Relaxed crystal structures

Mn4Si7 (P-4c2), relaxed in HSE06:
{"group": "P-4c2", "cell": {"a": 5.546, "c": 17.71}, "sites": [["Mn", "2a", 0, 0, 0.25], ["Mn", "2c", 0, 0, 0], ["Mn", "4h", 0.5, 0.5, 0.1294], ["Mn", "4i", 0, 0.5, 0.0649], ["Mn", "4i", 0, 0.5, 0.3094], ["Si", "4e", 0.3314, 0.3314, 0.25], ["Si", "8j", 0.1617, 0.3182, 0.6813], ["Si", "8j", 0.1594, 0.202, 0.3889], ["Si", "8j", 0.2305, 0.3438, 0.9616]]}

Mn5Si3 (P63/mcm), relaxed in HSE06:
{"group": "P6_3/mcm", "cell": {"a": 7.154, "c": 4.952}, "sites": [["Mn", "4d", "1/3", "2/3", 0], ["Mn", "6g", 0.2397, 0, 0.25], ["Si", "6g", 0.6009, 0, 0.25]]}

LaMnSi (P4/nmm), relaxed in HSE06:
{"group": "P4/nmm", "origin": 2, "cell": {"a": 4.25, "c": 7.559}, "sites": [["La", "2c", 0.25, 0.25, 0.6615], ["Mn", "2a", 0.75, 0.25, 0], ["Si", "2c", 0.25, 0.25, 0.2065]]}

LaMnSi (Pnma), relaxed in HSE06:
{"group": "Pnma", "cell": {"a": 7.395, "b": 4.319, "c": 8.561}, "sites": [["La", "4c", 0.0166, 0.25, 0.1795], ["Mn", "4c", 0.1397, 0.25, 0.554], ["Si", "4c", 0.7848, 0.25, 0.6094]]}

NbMnSi (P-62m), relaxed in HSE06:
{"group": "P-62m", "cell": {"a": 6.544, "c": 3.644}, "sites": [["Nb", "3g", 0.5851, 0, 0.5], ["Mn", "3f", 0.2486, 0, 0], ["Si", "2c", "1/3", "2/3", 0], ["Si", "1b", 0, 0, 0.5]]}
